Relaxed structures: P4/mbm YB4(110) on Fm-3m Co2MnSi(211)

1 cell of YB4(110) on 1 of Co2MnSi(211), with [001] along [01-1]; the film is strained by −1.8% and −3.8% in the plane and +1.4% along its normal. The learned potential PET-MAD placed the film on the substrate, for up to three pairs of terminations. DFT then relaxed up to 6 Å on each side of the interface, with the rest of the substrate held and the rest of the film rigid, and the same atoms of each slab alone.

The interface (48 B, 22 Co, 11 Mn, 11 Si and 12 Y atoms), relaxed in r2SCAN+rVV10:
104
Lattice="3.9407 0 0 0 9.6527 0 0 0 40.32" pbc="T T F"
Co 0 0.804 6.657
Mn 0 3.218 6.657
Co 0 5.631 6.657
Si 0 8.044 6.657
Mn 1.97 0 7.795
Co 1.97 2.413 7.795
Si 1.97 4.826 7.795
Co 1.97 7.239 7.795
Si 0 1.609 8.933
Co 0 4.022 8.933
Mn 0 6.435 8.933
Co 0 8.848 8.933
Co 1.97 0.804 10.07
Mn 1.97 3.218 10.07
Co 1.97 5.631 10.07
Si 1.97 8.044 10.07
Mn 0 0 11.208
Co 0 2.413 11.208
Si 0 4.826 11.208
Co 0 7.239 11.208
Si 1.97 1.609 12.345
Co 1.97 4.022 12.345
Mn 1.97 6.435 12.345
Co 1.97 8.848 12.345
Co 0 0.801 13.475
Mn 0 3.222 13.486
Co 0 5.626 13.489
Si 0 8.028 13.46
Co 1.97 2.42 14.623
Co 1.97 7.226 14.624
Mn 1.97 9.648 14.608
Si 1.97 4.83 14.651
Si 0 1.605 15.708
Co 0 8.826 15.7
Co 0 4.022 15.773
Mn 0 6.402 15.771
Co 1.97 0.849 16.86
Mn 1.97 3.267 16.931
Si 1.97 8.052 16.877
Co 1.97 5.654 17.013
Co 0 2.284 17.921
Co 0 7.274 17.931
Mn 0 9.609 17.922
Si 0 4.769 18.171
B 0 0.857 19.741
Y 1.97 2.959 19.812
Y 1.971 6.625 19.766
B 0 8.697 19.753
B 3.94 4.776 20.581
B 0 1.672 21.198
B 0 7.882 21.203
B 0 3.426 21.577
B 0 6.123 21.576
Y 1.97 9.6 21.664
B 1.169 2.357 22.288
B 2.771 2.357 22.288
B 1.17 7.189 22.284
B 2.771 7.189 22.284
Y 1.97 4.776 22.945
B 0 1.306 22.982
B 0 8.237 22.983
B 0 3.042 23.354
B 0 6.504 23.351
B 0 9.599 23.966
Y 1.97 1.734 24.827
B 0 3.912 24.822
B 0 5.634 24.822
Y 1.971 7.811 24.832
B 0 9.597 25.692
B 3.94 3.021 26.285
B 0.001 6.521 26.286
B 3.94 1.314 26.672
Y 1.971 4.772 26.663
B 0.001 8.228 26.673
B 1.169 2.358 27.372
B 2.77 2.358 27.372
B 1.171 7.185 27.372
B 2.772 7.185 27.372
B 0 3.4 28.073
B 0 6.142 28.073
Y 1.971 9.598 28.082
B 3.94 1.696 28.46
B 0.001 7.847 28.459
B 3.937 4.771 29.027
B 3.938 0.809 29.929
Y 1.968 2.988 29.943
Y 1.969 6.551 29.941
B 3.937 8.734 29.93
B 3.938 4.768 30.715
B 3.938 1.736 31.37
B 3.937 7.806 31.37
B 3.938 3.444 31.721
B 3.937 6.095 31.72
Y 1.967 9.598 31.801
B 1.17 2.437 32.466
B 2.766 2.438 32.466
B 1.169 7.104 32.465
B 2.765 7.103 32.466
B 3.936 1.429 33.209
B 3.938 8.108 33.211
Y 1.965 4.771 33.378
B 3.939 3.123 33.495
B 3.937 6.417 33.495
B 3.94 9.596 33.699

The strained slab of P4/mbm YB4(110) alone (48 B and 12 Y atoms), relaxed in r2SCAN+rVV10:
60
Lattice="3.9407 0 0 0 9.6527 0 0 0 26.88" pbc="T T F"
B 3.94 0.757 6.535
Y 1.97 2.983 6.526
Y 1.97 6.639 6.526
B 3.94 8.866 6.536
B 3.939 4.811 7.196
B 3.94 1.769 7.817
B 0 7.853 7.818
B 3.94 3.477 8.206
B 0 6.146 8.207
Y 1.97 9.637 8.305
B 1.17 2.41 8.934
B 2.77 2.41 8.934
B 1.17 7.212 8.934
B 2.77 7.212 8.934
Y 1.97 4.811 9.638
B 0 1.363 9.652
B 0 8.259 9.652
B 0 3.07 10.019
B 0 6.552 10.02
B 0 9.637 10.618
Y 1.97 1.775 11.459
B 3.94 3.953 11.486
B 3.94 5.669 11.486
Y 1.971 7.846 11.459
B 0 9.637 12.348
B 3.94 3.06 12.94
B 0.001 6.561 12.941
B 3.94 1.354 13.327
Y 1.971 4.812 13.318
B 0.001 8.268 13.328
B 1.169 2.398 14.028
B 2.77 2.398 14.027
B 1.171 7.224 14.027
B 2.772 7.224 14.028
B 0 3.44 14.728
B 0 6.182 14.729
Y 1.971 9.638 14.738
B 3.94 1.736 15.115
B 0.001 7.887 15.115
B 3.937 4.811 15.682
B 3.938 0.849 16.585
Y 1.968 3.027 16.598
Y 1.969 6.59 16.597
B 3.937 8.773 16.585
B 3.938 4.808 17.371
B 3.938 1.775 18.026
B 3.937 7.845 18.025
B 3.938 3.483 18.376
B 3.937 6.135 18.375
Y 1.967 9.638 18.456
B 1.17 2.476 19.121
B 2.766 2.477 19.122
B 1.169 7.143 19.12
B 2.765 7.143 19.121
B 3.936 1.469 19.865
B 3.938 8.148 19.867
Y 1.965 4.811 20.033
B 3.939 3.163 20.15
B 3.937 6.457 20.151
B 3.94 9.636 20.354

The interface (48 B, 22 Co, 11 Mn, 11 Si and 12 Y atoms), relaxed in r2SCAN+rVV10:
104
Lattice="3.9407 0 0 0 9.6527 0 0 0 40.32" pbc="T T F"
Co 0 0.804 6.71
Mn 0 3.218 6.71
Co 0 5.631 6.71
Si 0 8.044 6.71
Mn 1.97 0 7.847
Co 1.97 2.413 7.847
Si 1.97 4.826 7.847
Co 1.97 7.239 7.847
Si 0 1.609 8.985
Co 0 4.022 8.985
Mn 0 6.435 8.985
Co 0 8.848 8.985
Co 1.97 0.804 10.122
Mn 1.97 3.218 10.122
Co 1.97 5.631 10.122
Si 1.97 8.044 10.122
Mn 0 0 11.26
Co 0 2.413 11.26
Si 0 4.826 11.26
Co 0 7.239 11.26
Si 1.97 1.609 12.398
Co 1.97 4.022 12.398
Mn 1.97 6.435 12.398
Co 1.97 8.848 12.398
Co 0 0.8 13.534
Mn 0 3.211 13.516
Co 0 5.628 13.529
Si 0 8.042 13.538
Co 1.97 2.421 14.674
Si 1.971 4.84 14.682
Co 1.97 7.24 14.666
Mn 1.97 9.646 14.68
Si 0 1.604 15.775
Co 0 4.009 15.758
Mn 0 6.425 15.805
Co 0 8.846 15.832
Co 1.971 0.838 16.92
Mn 1.971 3.256 16.981
Co 1.971 5.647 16.976
Si 1.97 8.031 16.967
Co 0.001 2.439 17.957
Si 0.001 4.748 17.977
Mn 0 0.045 18.094
Co 3.94 7.188 18.05
B 0.004 8.344 19.612
B 0.003 1.744 19.824
B 0.003 5.312 19.937
Y 1.973 3.521 20.035
B 0.004 0.114 20.364
B 0.003 6.941 20.37
B 1.176 1.174 20.997
B 2.771 1.174 20.997
B 1.177 5.899 21.031
B 2.769 5.899 21.031
B 0.003 2.217 21.688
B 0.003 4.856 21.724
Y 1.973 8.368 21.693
B 0.003 0.506 22.09
B 0.003 6.577 22.112
B 0.003 3.532 22.718
B 0.003 9.241 23.545
Y 1.974 1.775 23.557
Y 1.973 5.301 23.573
B 0.003 7.501 23.551
B 0.003 3.537 24.431
B 0.004 0.465 25.021
B 0.002 6.617 25.02
B 0.004 2.171 25.408
B 0.003 4.91 25.407
Y 1.974 8.368 25.398
B 1.174 1.128 26.107
B 2.774 1.128 26.107
B 1.172 5.954 26.107
B 2.773 5.954 26.107
B 0.003 0.085 26.808
Y 1.974 3.541 26.817
B 0.003 6.996 26.808
B 0.004 1.79 27.195
B 0.002 5.292 27.195
B 0.003 8.367 27.786
Y 1.973 0.478 28.653
B 0.001 2.668 28.652
B 0.004 4.414 28.652
Y 1.975 6.605 28.651
B 0.004 8.367 29.521
B 0.002 1.799 30.104
B 0.005 5.284 30.105
B 0.002 0.093 30.473
Y 1.977 3.543 30.518
B 0.004 6.992 30.472
B 1.176 1.134 31.183
B 2.768 1.132 31.183
B 1.179 5.951 31.183
B 2.771 5.952 31.182
Y 1.972 8.367 31.844
B 0.001 2.194 31.909
B 0.003 4.89 31.908
B 3.94 0.485 32.292
B 0.003 6.598 32.291
B 3.915 3.542 32.894
Y 1.973 1.689 33.595
Y 1.977 5.401 33.597
B 3.94 7.581 33.607
B 3.938 9.156 33.61

The strained slab of P4/mbm YB4(110) alone (48 B and 12 Y atoms), relaxed in r2SCAN+rVV10:
60
Lattice="3.9407 0 0 0 9.6527 0 0 0 26.88" pbc="T T F"
B 0.005 8.41 6.525
Y 1.976 3.583 6.61
B 0.005 1.941 6.683
B 0.005 5.225 6.684
B 0.005 0.246 7.003
B 0.005 6.92 7.003
B 1.177 1.283 7.73
B 2.774 1.283 7.73
B 1.177 5.883 7.73
B 2.774 5.884 7.73
Y 1.976 8.41 8.441
B 0.005 2.258 8.503
B 0.005 4.909 8.504
B 0.005 0.549 8.822
B 0.005 6.618 8.822
B 0.006 3.583 9.514
Y 1.976 1.828 10.307
Y 1.975 5.339 10.307
B 0.005 7.545 10.279
B 0.006 9.275 10.28
B 0.005 3.583 11.195
B 0.006 0.507 11.765
B 0.004 6.659 11.764
Y 1.976 8.411 12.142
B 0.006 2.214 12.152
B 0.005 4.953 12.151
B 1.176 1.17 12.851
B 2.777 1.17 12.852
B 1.174 5.997 12.852
B 2.775 5.997 12.851
B 0.005 0.128 13.553
Y 1.976 3.584 13.562
B 0.006 7.038 13.552
B 0.006 1.833 13.939
B 0.004 5.334 13.939
B 0.005 8.409 14.53
Y 1.975 0.521 15.397
B 0.004 2.711 15.396
B 0.006 4.456 15.396
Y 1.977 6.648 15.396
B 0.006 8.41 16.265
B 0.004 1.842 16.848
B 0.007 5.327 16.849
B 0.004 0.135 17.217
B 0.007 7.034 17.216
Y 1.979 3.585 17.262
B 1.178 1.177 17.928
B 2.77 1.175 17.927
B 1.181 5.993 17.927
B 2.773 5.995 17.927
Y 1.975 8.41 18.588
B 0.003 2.236 18.653
B 0.005 4.933 18.652
B 0.001 0.528 19.037
B 0.005 6.641 19.036
B 3.918 3.584 19.638
Y 1.975 1.732 20.339
Y 1.979 5.443 20.341
B 0.002 7.624 20.352
B 0 9.198 20.354
